Relaxed structures from a DFT study of the fcc Ir(111) / 12.1 Cl atoms per nm² / fcc Ir(111) junction

They can include metastable forms and reference structures, such as a clean host or a free molecule. Learned potentials proposed many of the starting structures, and made any amorphous part.

The stack (Cl7Ir90), relaxed in r2SCAN under constraints:
97
Lattice="8.1564 0 0 -4.0782 7.0637 0 0 0 39" pbc="T T F"
Ir 0 1.57 6.5
Ir 2.719 1.57 6.5
Ir 5.438 1.57 6.5
Ir -1.359 3.924 6.5
Ir 1.359 3.924 6.5
Ir 4.078 3.924 6.5
Ir -2.719 6.279 6.5
Ir 0 6.279 6.5
Ir 2.719 6.279 6.5
Ir 1.359 0.785 8.72
Ir 4.078 0.785 8.72
Ir 6.797 0.785 8.72
Ir 0 3.139 8.72
Ir 2.719 3.139 8.72
Ir 5.438 3.139 8.72
Ir -1.359 5.494 8.72
Ir 1.359 5.494 8.72
Ir 4.078 5.494 8.72
Ir 2.718 0.004 10.915
Ir 1.351 2.356 10.933
Ir 4.081 2.351 10.921
Ir 6.791 2.356 10.915
Ir -2.712 4.712 10.937
Ir 0 4.708 10.91
Ir 2.718 4.706 10.927
Ir -4.075 7.062 10.934
Ir 1.355 7.06 10.929
Ir 2.708 1.565 13.114
Ir 5.442 1.572 13.112
Ir 4.078 3.924 13.126
Ir 2.711 6.276 13.109
Ir 0.017 1.572 13.179
Ir -1.353 3.925 13.213
Ir 1.349 3.915 13.192
Ir -2.735 6.262 13.154
Ir 0.004 6.263 13.191
Ir 1.345 0.753 15.333
Ir 4.12 0.778 15.28
Ir 6.796 0.796 15.265
Ir 2.7 3.107 15.284
Ir 5.453 3.141 15.311
Ir 1.364 5.507 15.343
Ir 4.035 5.499 15.303
Ir -0.002 3.129 15.404
Ir -1.389 5.497 15.354
Cl 4.15 2.374 17.246
Cl 2.682 5.611 17.38
Cl -1.998 6.69 17.4
Cl -0.07 3.002 17.723
Cl 6.664 0.36 20.375
Cl 2.571 2.701 20.375
Cl -1.501 5.03 20.382
Ir -0.125 1.129 22.31
Ir 2.576 1.098 22.31
Ir 5.278 1.129 22.31
Ir -1.503 3.454 22.311
Ir 1.2 3.483 22.31
Ir 3.951 3.483 22.309
Ir -2.878 5.836 22.309
Ir -0.124 5.838 22.31
Ir 2.576 5.81 22.31
Ir 1.205 1.897 24.476
Ir 3.954 1.895 24.475
Ir 6.657 1.923 24.476
Ir -0.125 4.249 24.475
Ir 2.578 4.279 24.475
Ir 5.283 4.25 24.475
Ir -1.5 6.633 24.475
Ir 1.205 6.606 24.476
Ir 3.954 6.605 24.475
Ir 1.222 0.338 26.691
Ir 3.942 0.336 26.692
Ir 6.659 0.335 26.723
Ir -0.136 2.69 26.691
Ir 2.582 2.692 26.722
Ir 5.3 2.692 26.691
Ir -1.497 5.046 26.722
Ir 1.222 5.047 26.692
Ir 3.942 5.045 26.691
Ir -0.136 1.121 28.906
Ir 2.583 1.121 28.906
Ir 5.302 1.121 28.906
Ir -1.495 3.476 28.906
Ir 1.223 3.476 28.906
Ir 3.942 3.476 28.906
Ir -2.855 5.83 28.906
Ir -0.136 5.83 28.906
Ir 2.583 5.83 28.906
Ir 1.223 1.906 31.126
Ir 3.942 1.906 31.126
Ir 6.661 1.906 31.126
Ir -0.136 4.26 31.126
Ir 2.583 4.26 31.126
Ir 5.302 4.26 31.126
Ir -1.495 6.615 31.126
Ir 1.223 6.615 31.126
Ir 3.942 6.615 31.126

The stack (Cl7Ir90), relaxed in r2SCAN under constraints:
97
Lattice="8.1564 0 0 -4.0782 7.0637 0 0 0 39" pbc="T T F"
Ir 0 1.57 6.5
Ir 2.719 1.57 6.5
Ir 5.438 1.57 6.5
Ir -1.359 3.924 6.5
Ir 1.359 3.924 6.5
Ir 4.078 3.924 6.5
Ir -2.719 6.279 6.5
Ir 0 6.279 6.5
Ir 2.719 6.279 6.5
Ir 1.359 0.785 8.72
Ir 4.078 0.785 8.72
Ir 6.797 0.785 8.72
Ir 0 3.139 8.72
Ir 2.719 3.139 8.72
Ir 5.438 3.139 8.72
Ir -1.359 5.494 8.72
Ir 1.359 5.494 8.72
Ir 4.078 5.494 8.72
Ir 2.714 0.001 10.907
Ir -1.358 2.353 10.934
Ir 1.358 2.354 10.919
Ir 4.074 2.351 10.932
Ir -2.72 4.713 10.932
Ir -0.001 4.709 10.927
Ir 2.721 4.706 10.926
Ir 1.357 7.062 10.929
Ir 4.078 7.063 10.919
Ir 5.435 1.566 13.114
Ir -1.361 3.923 13.114
Ir 1.349 3.908 13.121
Ir 4.073 3.923 13.118
Ir 2.723 6.289 13.123
Ir 0 1.564 13.213
Ir 2.713 1.558 13.208
Ir -2.717 6.283 13.211
Ir -0.012 6.282 13.171
Ir 4.093 0.803 15.343
Ir 6.771 0.804 15.331
Ir -0.034 3.146 15.329
Ir 2.714 3.12 15.311
Ir 5.414 3.147 15.252
Ir -1.373 5.464 15.343
Ir 1.363 5.485 15.255
Ir 4.089 5.498 15.315
Ir 1.362 0.781 15.403
Cl 2.758 4.672 17.229
Cl 5.432 0.881 17.393
Cl -0.783 4.26 17.389
Cl 1.368 0.789 17.714
Cl 4.802 4.947 19.919
Cl -0.472 1.973 20.371
Cl -0.418 6.69 20.383
Ir 4.967 5.088 22.227
Ir 2.254 0.412 22.29
Ir 4.998 0.399 22.285
Ir 7.696 0.359 22.284
Ir 0.949 2.772 22.27
Ir 3.614 2.753 22.31
Ir 6.315 2.754 22.286
Ir -0.44 5.083 22.293
Ir 2.268 5.088 22.311
Ir 0.923 1.167 24.449
Ir 6.333 1.171 24.444
Ir 2.255 3.525 24.448
Ir 4.998 3.536 24.43
Ir 3.637 5.896 24.428
Ir 3.627 1.178 24.484
Ir -0.454 3.551 24.451
Ir -1.823 5.88 24.455
Ir 0.908 5.887 24.484
Ir -0.447 1.966 26.701
Ir 2.268 1.971 26.672
Ir 4.995 1.966 26.671
Ir -1.81 4.317 26.669
Ir 0.915 4.315 26.672
Ir 3.631 4.322 26.702
Ir -3.17 6.674 26.669
Ir -0.441 6.679 26.679
Ir 2.273 6.68 26.672
Ir 2.272 0.396 28.883
Ir 4.991 0.396 28.883
Ir 7.71 0.396 28.883
Ir 0.913 2.751 28.883
Ir 3.631 2.751 28.883
Ir 6.35 2.751 28.883
Ir -0.447 5.105 28.883
Ir 2.272 5.105 28.883
Ir 4.991 5.105 28.883
Ir 0.913 1.181 31.103
Ir 3.631 1.181 31.103
Ir 6.35 1.181 31.103
Ir -0.447 3.536 31.103
Ir 2.272 3.536 31.103
Ir 4.991 3.536 31.103
Ir -1.806 5.89 31.103
Ir 0.913 5.89 31.103
Ir 3.631 5.89 31.103

The stack (Cl7Ir89), relaxed in r2SCAN under constraints:
96
Lattice="8.1564 0 0 -4.0782 7.0637 0 0 0 39" pbc="T T F"
Ir 0 1.57 6.5
Ir 2.719 1.57 6.5
Ir 5.438 1.57 6.5
Ir -1.359 3.924 6.5
Ir 1.359 3.924 6.5
Ir 4.078 3.924 6.5
Ir -2.719 6.279 6.5
Ir 0 6.279 6.5
Ir 2.719 6.279 6.5
Ir 1.359 0.785 8.72
Ir 4.078 0.785 8.72
Ir 6.797 0.785 8.72
Ir 0 3.139 8.72
Ir 2.719 3.139 8.72
Ir 5.438 3.139 8.72
Ir -1.359 5.494 8.72
Ir 1.359 5.494 8.72
Ir 4.078 5.494 8.72
Ir 2.717 0 10.927
Ir 5.436 0.004 10.934
Ir -1.359 2.354 10.916
Ir 1.357 2.355 10.927
Ir 4.075 2.354 10.917
Ir -2.72 4.712 10.916
Ir -0.004 4.708 10.933
Ir 2.721 4.707 10.934
Ir 4.075 7.063 10.925
Ir -0.021 1.577 13.136
Ir 2.728 1.577 13.135
Ir 1.354 3.92 13.115
Ir -2.725 6.261 13.137
Ir -0.009 6.279 13.115
Ir 2.716 6.279 13.115
Ir 5.431 1.574 13.216
Ir -1.371 3.92 13.215
Ir 4.077 3.92 13.216
Ir 1.353 0.784 15.234
Ir 1.351 5.492 15.245
Ir 4.079 0.762 15.333
Ir 6.784 0.762 15.333
Ir 0.006 3.152 15.332
Ir 2.698 3.155 15.333
Ir -1.347 5.497 15.332
Ir 4.051 5.498 15.333
Ir 5.431 3.138 15.406
Cl 1.35 2.959 17.364
Cl -0.824 6.746 17.367
Cl 3.501 6.731 17.372
Cl 5.422 3.128 17.712
Cl 1.695 3.922 21.059
Cl 5.196 3.936 21.074
Cl 3.456 6.963 21.063
Ir 0.748 0.25 22.997
Ir 3.459 0.23 23.004
Ir 6.163 0.251 22.996
Ir -0.622 2.583 23.041
Ir 2.083 2.563 22.997
Ir 4.827 2.562 22.997
Ir -1.958 4.938 22.997
Ir 0.712 4.936 22.997
Ir 2.098 1.014 25.125
Ir 4.817 1.014 25.129
Ir 3.458 3.398 25.144
Ir -0.62 5.724 25.126
Ir 2.124 5.709 25.144
Ir 4.791 5.708 25.145
Ir 7.536 0.991 25.178
Ir 0.76 3.381 25.178
Ir 6.156 3.381 25.178
Ir 0.752 1.793 27.368
Ir 3.458 1.799 27.405
Ir 6.165 1.792 27.368
Ir -0.62 4.169 27.368
Ir 2.099 4.154 27.371
Ir 4.816 4.155 27.37
Ir -1.979 6.509 27.404
Ir 0.739 6.508 27.405
Ir 3.458 6.506 27.37
Ir 0.739 0.23 29.584
Ir 3.458 0.23 29.584
Ir 6.177 0.23 29.584
Ir -0.62 2.584 29.584
Ir 2.099 2.584 29.584
Ir 4.818 2.584 29.584
Ir -1.979 4.939 29.584
Ir 0.739 4.939 29.584
Ir 3.458 4.939 29.584
Ir 2.099 1.015 31.804
Ir 4.818 1.015 31.804
Ir 7.536 1.015 31.804
Ir 0.739 3.369 31.804
Ir 3.458 3.369 31.804
Ir 6.177 3.369 31.804
Ir -0.62 5.724 31.804
Ir 2.099 5.724 31.804
Ir 4.818 5.724 31.804

The stack (Cl7Ir91), relaxed in r2SCAN under constraints:
98
Lattice="8.1564 0 0 -4.0782 7.0637 0 0 0 39" pbc="T T F"
Ir 0 1.57 6.5
Ir 2.719 1.57 6.5
Ir 5.438 1.57 6.5
Ir -1.359 3.924 6.5
Ir 1.359 3.924 6.5
Ir 4.078 3.924 6.5
Ir -2.719 6.279 6.5
Ir 0 6.279 6.5
Ir 2.719 6.279 6.5
Ir 1.359 0.785 8.72
Ir 4.078 0.785 8.72
Ir 6.797 0.785 8.72
Ir 0 3.139 8.72
Ir 2.719 3.139 8.72
Ir 5.438 3.139 8.72
Ir -1.359 5.494 8.72
Ir 1.359 5.494 8.72
Ir 4.078 5.494 8.72
Ir 5.44 0.009 10.93
Ir -1.356 2.352 10.902
Ir 1.359 2.351 10.928
Ir 4.084 2.355 10.929
Ir -2.72 4.716 10.913
Ir -0.008 4.701 10.927
Ir 2.727 4.704 10.932
Ir -1.357 7.061 10.926
Ir 4.076 7.062 10.937
Ir 2.716 1.572 13.129
Ir 1.356 3.926 13.106
Ir -2.737 6.264 13.142
Ir 0.002 6.273 13.11
Ir -0.012 1.557 13.183
Ir 5.43 1.558 13.168
Ir -1.354 3.921 13.176
Ir 4.06 3.922 13.178
Ir 2.723 6.28 13.17
Ir 1.333 0.755 15.278
Ir 4.095 0.79 15.297
Ir 5.428 3.137 15.298
Ir -0.002 3.157 15.327
Ir 2.703 3.154 15.318
Ir -1.357 5.454 15.309
Ir 1.356 5.505 15.264
Ir 6.778 0.794 15.405
Ir 4.064 5.477 15.414
Cl -1.198 6.982 17.209
Cl 1.346 3.148 17.332
Cl 6.486 1.105 17.776
Cl 4.127 5.231 17.818
Cl 1.154 5.583 19.541
Cl 1.067 0.808 19.614
Ir 3.174 6.705 19.575
Cl 3.894 2.416 20.029
Ir 6.588 0.808 21.846
Ir 3.846 5.558 21.848
Ir 1.152 0.84 21.939
Ir 3.868 0.801 21.949
Ir 2.477 3.212 21.949
Ir 5.25 3.203 21.922
Ir 1.083 5.51 21.895
Ir -0.253 3.18 21.958
Ir -1.603 5.515 21.959
Ir -0.233 1.6 24.101
Ir 2.495 1.614 24.119
Ir 5.22 1.606 24.119
Ir -1.602 3.957 24.096
Ir 1.148 3.964 24.078
Ir 3.851 3.975 24.12
Ir -2.96 6.322 24.101
Ir -0.222 6.336 24.079
Ir 2.495 6.322 24.085
Ir 2.494 0.043 26.323
Ir 5.211 0.039 26.314
Ir 7.935 0.046 26.316
Ir 1.134 2.398 26.323
Ir 6.567 2.407 26.321
Ir 5.217 4.745 26.321
Ir -0.226 4.752 26.348
Ir 2.488 4.754 26.314
Ir 3.849 2.396 26.351
Ir 1.134 0.829 28.529
Ir 3.852 0.829 28.529
Ir 6.571 0.829 28.529
Ir -0.226 3.184 28.529
Ir 2.493 3.184 28.529
Ir 5.212 3.184 28.529
Ir -1.585 5.538 28.529
Ir 1.134 5.538 28.529
Ir 3.852 5.538 28.529
Ir -0.226 1.614 30.749
Ir 2.493 1.614 30.749
Ir 5.212 1.614 30.749
Ir -1.585 3.969 30.749
Ir 1.134 3.969 30.749
Ir 3.852 3.969 30.749
Ir -2.945 6.323 30.749
Ir -0.226 6.323 30.749
Ir 2.493 6.323 30.749

The stack (Cl7Ir92), relaxed in r2SCAN under constraints:
99
Lattice="8.1564 0 0 -4.0782 7.0637 0 0 0 39" pbc="T T F"
Ir 0 1.57 6.5
Ir 2.719 1.57 6.5
Ir 5.438 1.57 6.5
Ir -1.359 3.924 6.5
Ir 1.359 3.924 6.5
Ir 4.078 3.924 6.5
Ir -2.719 6.279 6.5
Ir 0 6.279 6.5
Ir 2.719 6.279 6.5
Ir 1.359 0.785 8.72
Ir 4.078 0.785 8.72
Ir 6.797 0.785 8.72
Ir 0 3.139 8.72
Ir 2.719 3.139 8.72
Ir 5.438 3.139 8.72
Ir -1.359 5.494 8.72
Ir 1.359 5.494 8.72
Ir 4.078 5.494 8.72
Ir 2.708 0.007 10.936
Ir 5.437 0.005 10.927
Ir 8.151 0 10.92
Ir -1.355 2.352 10.933
Ir 1.357 2.354 10.903
Ir 4.071 2.355 10.93
Ir 0.004 4.709 10.922
Ir 2.722 4.71 10.93
Ir 5.434 4.712 10.931
Ir 5.438 1.57 13.119
Ir -1.362 3.928 13.104
Ir 4.078 3.935 13.137
Ir -0.017 6.277 13.123
Ir 2.725 6.276 13.133
Ir 0 1.567 13.203
Ir 2.723 1.561 13.163
Ir 1.348 3.93 13.157
Ir -2.723 6.281 13.21
Ir 4.057 0.806 15.298
Ir 6.809 0.799 15.321
Ir -0.026 3.148 15.324
Ir 2.726 3.144 15.287
Ir 5.405 3.133 15.265
Ir -1.375 5.467 15.331
Ir 1.381 5.473 15.281
Ir 1.362 0.798 15.385
Ir 4.076 5.481 15.388
Cl 5.44 0.068 17.226
Cl -0.805 4.224 17.348
Cl 1.721 1.319 17.74
Cl 3.963 4.952 17.862
Cl -0.782 1.746 19.799
Cl 1.493 4.25 19.839
Cl -0.921 6.388 19.843
Ir 1.163 0.439 19.862
Ir 3.489 5.564 20.12
Ir 0.819 4.033 22.149
Ir 2.13 1.635 22.179
Ir -0.642 1.721 22.178
Ir -1.959 4.027 22.249
Ir 3.54 4.007 22.209
Ir -3.323 6.364 22.163
Ir -0.565 6.373 22.192
Ir 2.144 6.403 22.197
Ir 4.831 1.676 22.255
Ir 0.768 2.459 24.342
Ir 2.136 0.092 24.404
Ir 4.841 0.089 24.388
Ir 7.571 0.102 24.383
Ir 3.468 2.44 24.378
Ir 6.211 2.452 24.398
Ir -0.562 4.803 24.354
Ir 2.136 4.81 24.406
Ir 4.853 4.8 24.413
Ir 0.772 0.881 26.594
Ir 3.492 0.88 26.647
Ir 6.219 0.89 26.605
Ir -0.583 3.233 26.601
Ir 2.143 3.234 26.595
Ir 4.856 3.23 26.633
Ir -1.946 5.595 26.596
Ir 0.773 5.595 26.602
Ir 3.497 5.588 26.603
Ir -0.582 1.67 28.813
Ir 2.137 1.67 28.813
Ir 4.855 1.67 28.813
Ir -1.942 4.025 28.813
Ir 0.777 4.025 28.813
Ir 3.496 4.025 28.813
Ir -3.301 6.379 28.813
Ir -0.582 6.379 28.813
Ir 2.137 6.379 28.813
Ir 2.137 0.101 31.033
Ir 4.855 0.101 31.033
Ir 7.574 0.101 31.033
Ir 0.777 2.455 31.033
Ir 3.496 2.455 31.033
Ir 6.215 2.455 31.033
Ir -0.582 4.81 31.033
Ir 2.137 4.81 31.033
Ir 4.855 4.81 31.033

One of the parted halves (Cl4Ir45), relaxed in r2SCAN with the first 18 atoms held:
49
Lattice="8.1564 0 0 -4.0782 7.0637 0 0 0 39" pbc="T T F"
Ir 0 1.57 6.5
Ir 2.719 1.57 6.5
Ir 5.438 1.57 6.5
Ir -1.359 3.924 6.5
Ir 1.359 3.924 6.5
Ir 4.078 3.924 6.5
Ir -2.719 6.279 6.5
Ir 0 6.279 6.5
Ir 2.719 6.279 6.5
Ir 1.359 0.785 8.72
Ir 4.078 0.785 8.72
Ir 6.797 0.785 8.72
Ir 0 3.139 8.72
Ir 2.719 3.139 8.72
Ir 5.438 3.139 8.72
Ir -1.359 5.494 8.72
Ir 1.359 5.494 8.72
Ir 4.078 5.494 8.72
Ir 1.361 2.351 10.934
Ir 4.077 2.355 10.915
Ir 6.793 2.352 10.933
Ir -0.002 4.712 10.934
Ir 2.715 4.706 10.925
Ir 5.436 4.707 10.927
Ir -1.363 7.061 10.916
Ir 1.36 7.062 10.915
Ir 4.077 7.062 10.927
Ir -0.005 1.562 13.115
Ir -1.367 3.922 13.115
Ir 1.357 3.922 13.115
Ir 4.073 3.903 13.135
Ir -2.709 6.283 13.137
Ir 2.699 6.283 13.136
Ir 2.719 1.562 13.215
Ir 5.427 1.562 13.214
Ir -0.006 6.281 13.215
Ir -0.007 3.134 15.244
Ir 4.073 5.489 15.234
Ir 1.339 0.797 15.333
Ir 6.805 0.794 15.332
Ir 2.692 3.139 15.332
Ir 5.451 3.139 15.332
Ir -1.357 5.468 15.333
Ir 1.347 5.468 15.332
Ir 4.073 0.781 15.406
Cl -0.008 0.623 17.363
Cl -2.193 4.392 17.361
Cl 2.166 4.388 17.364
Cl 4.063 0.783 17.709

One of the parted halves (Cl3Ir45), relaxed in r2SCAN with the first 18 atoms held:
48
Lattice="8.1564 0 0 -4.0782 7.0637 0 0 0 39" pbc="T T F"
Ir 0 1.57 6.5
Ir 2.719 1.57 6.5
Ir 5.438 1.57 6.5
Ir -1.359 3.924 6.5
Ir 1.359 3.924 6.5
Ir 4.078 3.924 6.5
Ir -2.719 6.279 6.5
Ir 0 6.279 6.5
Ir 2.719 6.279 6.5
Ir 1.359 0.785 8.72
Ir 4.078 0.785 8.72
Ir 6.797 0.785 8.72
Ir 0 3.139 8.72
Ir 2.719 3.139 8.72
Ir 5.438 3.139 8.72
Ir -1.359 5.494 8.72
Ir 1.359 5.494 8.72
Ir 4.078 5.494 8.72
Ir 0 0 10.934
Ir -1.358 2.353 10.933
Ir 1.359 2.354 10.906
Ir 4.078 2.355 10.933
Ir -2.719 4.708 10.906
Ir 0 4.71 10.933
Ir 2.72 4.708 10.934
Ir -1.359 7.062 10.933
Ir 1.359 7.063 10.906
Ir -0.018 1.558 13.151
Ir 2.732 1.557 13.15
Ir 5.434 1.587 13.151
Ir -1.346 3.911 13.151
Ir 1.356 3.941 13.151
Ir 4.06 3.913 13.15
Ir -2.723 6.295 13.151
Ir -0.019 6.267 13.15
Ir 2.732 6.266 13.151
Ir 1.354 0.76 15.314
Ir 4.055 0.79 15.314
Ir 6.809 0.791 15.316
Ir -0.023 3.145 15.316
Ir 2.732 3.146 15.316
Ir 5.432 3.115 15.315
Ir -1.347 5.5 15.316
Ir 1.353 5.47 15.314
Ir 4.055 5.5 15.315
Cl 5.438 0.002 17.268
Cl 1.358 2.358 17.267
Cl -2.717 4.71 17.267

One of the parted halves (Cl4Ir45), relaxed in r2SCAN with the first 18 atoms held:
49
Lattice="8.1564 0 0 -4.0782 7.0637 0 0 0 39" pbc="T T F"
Ir -0.082 1.415 29.195
Ir 2.637 1.415 29.195
Ir 5.356 1.415 29.195
Ir -1.441 3.769 29.195
Ir 1.277 3.769 29.195
Ir 3.996 3.769 29.195
Ir -2.801 6.124 29.195
Ir -0.082 6.124 29.195
Ir 2.637 6.124 29.195
Ir 1.277 2.199 31.415
Ir 3.996 2.199 31.415
Ir 6.715 2.199 31.415
Ir -0.082 4.554 31.415
Ir 2.637 4.554 31.415
Ir 5.356 4.554 31.415
Ir -1.441 6.908 31.415
Ir 1.277 6.908 31.415
Ir 3.996 6.908 31.415
Cl 3.987 3.763 20.205
Cl 6.15 0.302 20.548
Cl 1.81 0.315 20.553
Cl -0.089 3.596 20.554
Ir 3.993 3.767 22.509
Ir 2.64 1.391 22.582
Ir 5.346 1.39 22.582
Ir -1.433 3.781 22.583
Ir 1.259 3.783 22.583
Ir -2.785 6.125 22.583
Ir 2.612 6.126 22.582
Ir -0.085 1.41 22.682
Ir -0.086 6.119 22.671
Ir 3.993 2.203 24.699
Ir 2.639 4.548 24.7
Ir 5.346 4.548 24.701
Ir 1.289 2.205 24.78
Ir 6.697 2.206 24.779
Ir -0.085 4.548 24.8
Ir -1.447 6.908 24.8
Ir 1.277 6.908 24.8
Ir 3.993 6.888 24.779
Ir 1.277 0.629 26.988
Ir 3.996 0.633 26.981
Ir 6.713 0.628 26.99
Ir -0.083 2.985 26.988
Ir 2.635 2.983 26.999
Ir 5.357 2.983 27
Ir -1.445 5.337 26.982
Ir 1.281 5.336 26.981
Ir 3.996 5.341 27

One of the parted halves (Cl4Ir45), relaxed in r2SCAN with the first 18 atoms held:
49
Lattice="8.1564 0 0 -4.0782 7.0637 0 0 0 39" pbc="T T F"
Ir 0 1.57 6.5
Ir 2.719 1.57 6.5
Ir 5.438 1.57 6.5
Ir -1.359 3.924 6.5
Ir 1.359 3.924 6.5
Ir 4.078 3.924 6.5
Ir -2.719 6.279 6.5
Ir 0 6.279 6.5
Ir 2.719 6.279 6.5
Ir 1.359 0.785 8.72
Ir 4.078 0.785 8.72
Ir 6.797 0.785 8.72
Ir 0 3.139 8.72
Ir 2.719 3.139 8.72
Ir 5.438 3.139 8.72
Ir -1.359 5.494 8.72
Ir 1.359 5.494 8.72
Ir 4.078 5.494 8.72
Ir -0.001 0.001 10.916
Ir 1.358 2.353 10.927
Ir 4.078 2.358 10.935
Ir 6.794 2.353 10.926
Ir -2.717 4.708 10.915
Ir -0.001 4.708 10.927
Ir 2.716 4.706 10.915
Ir -1.362 7.063 10.933
Ir 1.362 7.06 10.935
Ir -0.005 1.549 13.135
Ir 2.711 1.569 13.116
Ir 5.436 1.568 13.116
Ir -1.379 3.93 13.138
Ir 1.371 3.931 13.136
Ir -0.005 6.272 13.116
Ir 4.074 3.929 13.216
Ir -2.728 6.273 13.216
Ir 2.721 6.274 13.216
Ir 4.072 0.782 15.245
Ir -0.004 3.137 15.234
Ir 1.373 0.786 15.333
Ir 6.771 0.787 15.334
Ir 2.722 3.116 15.334
Ir 5.427 3.116 15.334
Ir -1.35 5.505 15.335
Ir 1.339 5.507 15.333
Ir 4.074 5.491 15.408
Cl 1.875 2.047 17.361
Cl 6.231 2.026 17.368
Cl -0.002 5.352 17.366
Cl 4.073 5.479 17.711

One of the parted halves (Cl3Ir45), relaxed in r2SCAN with the first 18 atoms held:
48
Lattice="8.1564 0 0 -4.0782 7.0637 0 0 0 39" pbc="T T F"
Ir -0.082 1.415 29.195
Ir 2.637 1.415 29.195
Ir 5.356 1.415 29.195
Ir -1.441 3.769 29.195
Ir 1.277 3.769 29.195
Ir 3.996 3.769 29.195
Ir -2.801 6.124 29.195
Ir -0.082 6.124 29.195
Ir 2.637 6.124 29.195
Ir 1.277 2.199 31.415
Ir 3.996 2.199 31.415
Ir 6.715 2.199 31.415
Ir -0.082 4.554 31.415
Ir 2.637 4.554 31.415
Ir 5.356 4.554 31.415
Ir -1.441 6.908 31.415
Ir 1.277 6.908 31.415
Ir 3.996 6.908 31.415
Cl 6.716 0.63 20.649
Cl 2.642 2.989 20.649
Cl -1.439 5.349 20.649
Ir -0.069 1.423 22.6
Ir 2.632 1.392 22.602
Ir 5.332 1.421 22.602
Ir -1.447 3.746 22.601
Ir 1.254 3.777 22.603
Ir 4.009 3.776 22.601
Ir -2.824 6.132 22.602
Ir -0.07 6.131 22.601
Ir 2.631 6.1 22.602
Ir 1.259 2.188 24.766
Ir 4.01 2.187 24.765
Ir 6.712 2.218 24.765
Ir -0.069 4.542 24.766
Ir 5.337 4.544 24.766
Ir 2.633 4.571 24.766
Ir -1.445 6.926 24.766
Ir 1.26 6.898 24.766
Ir 4.009 6.897 24.765
Ir 1.276 0.63 26.982
Ir 3.996 0.628 26.982
Ir 6.714 0.63 27.009
Ir -0.082 2.983 26.982
Ir 2.636 2.982 27.01
Ir 5.355 2.985 26.982
Ir -1.442 5.338 27.01
Ir 1.277 5.34 26.982
Ir 3.996 5.337 26.982

One of the parted halves (Cl3Ir45), relaxed in r2SCAN with the first 18 atoms held:
48
Lattice="8.1564 0 0 -4.0782 7.0637 0 0 0 39" pbc="T T F"
Ir 0 1.57 6.5
Ir 2.719 1.57 6.5
Ir 5.438 1.57 6.5
Ir -1.359 3.924 6.5
Ir 1.359 3.924 6.5
Ir 4.078 3.924 6.5
Ir -2.719 6.279 6.5
Ir 0 6.279 6.5
Ir 2.719 6.279 6.5
Ir 1.359 0.785 8.72
Ir 4.078 0.785 8.72
Ir 6.797 0.785 8.72
Ir 0 3.139 8.72
Ir 2.719 3.139 8.72
Ir 5.438 3.139 8.72
Ir -1.359 5.494 8.72
Ir 1.359 5.494 8.72
Ir 4.078 5.494 8.72
Ir -0.001 0 10.934
Ir -1.359 2.353 10.933
Ir 1.358 2.353 10.906
Ir 4.078 2.355 10.934
Ir -0.001 4.709 10.933
Ir 2.719 4.707 10.934
Ir 5.437 4.707 10.906
Ir -1.359 7.062 10.933
Ir 1.359 7.063 10.906
Ir -0.019 1.558 13.15
Ir 2.731 1.556 13.15
Ir 5.433 1.586 13.151
Ir -1.346 3.911 13.151
Ir 1.355 3.941 13.151
Ir 4.059 3.912 13.15
Ir -2.723 6.295 13.151
Ir -0.019 6.267 13.15
Ir 2.732 6.266 13.151
Ir 1.353 0.76 15.314
Ir 4.055 0.79 15.314
Ir 6.809 0.791 15.316
Ir -0.024 3.145 15.315
Ir 2.731 3.145 15.316
Ir 5.431 3.115 15.315
Ir -1.347 5.5 15.316
Ir 1.352 5.469 15.315
Ir 4.054 5.499 15.315
Cl 5.435 0 17.267
Cl 1.358 2.359 17.267
Cl -2.717 4.709 17.267

One of the parted halves (Cl4Ir45), relaxed in r2SCAN with the first 18 atoms held:
49
Lattice="8.1564 0 0 -4.0782 7.0637 0 0 0 39" pbc="T T F"
Ir -0.082 1.415 29.195
Ir 2.637 1.415 29.195
Ir 5.356 1.415 29.195
Ir -1.441 3.769 29.195
Ir 1.277 3.769 29.195
Ir 3.996 3.769 29.195
Ir -2.801 6.124 29.195
Ir -0.082 6.124 29.195
Ir 2.637 6.124 29.195
Ir 1.277 2.199 31.415
Ir 3.996 2.199 31.415
Ir 6.715 2.199 31.415
Ir -0.082 4.554 31.415
Ir 2.637 4.554 31.415
Ir 5.356 4.554 31.415
Ir -1.441 6.908 31.415
Ir 1.277 6.908 31.415
Ir 3.996 6.908 31.415
Cl 1.264 3.76 20.206
Cl 3.401 0.286 20.545
Cl 7.214 0.332 20.558
Cl 5.348 3.585 20.556
Ir 1.272 3.766 22.51
Ir -0.081 1.391 22.584
Ir 2.624 1.389 22.581
Ir -1.462 3.783 22.583
Ir 4.003 3.78 22.583
Ir -0.11 6.126 22.582
Ir 2.649 6.123 22.584
Ir 5.349 1.411 22.681
Ir -2.81 6.119 22.671
Ir 1.272 2.202 24.7
Ir -0.082 4.548 24.7
Ir 2.625 4.547 24.701
Ir 3.976 2.205 24.778
Ir 6.724 2.205 24.781
Ir 5.35 4.548 24.8
Ir -1.444 6.907 24.8
Ir 1.272 6.888 24.779
Ir 3.988 6.907 24.8
Ir 1.276 0.633 26.981
Ir 3.993 0.628 26.99
Ir 6.714 0.628 26.988
Ir -0.085 2.983 26.999
Ir 2.638 2.983 27
Ir 5.354 2.984 26.988
Ir -1.439 5.336 26.981
Ir 1.276 5.34 27
Ir 3.992 5.337 26.982
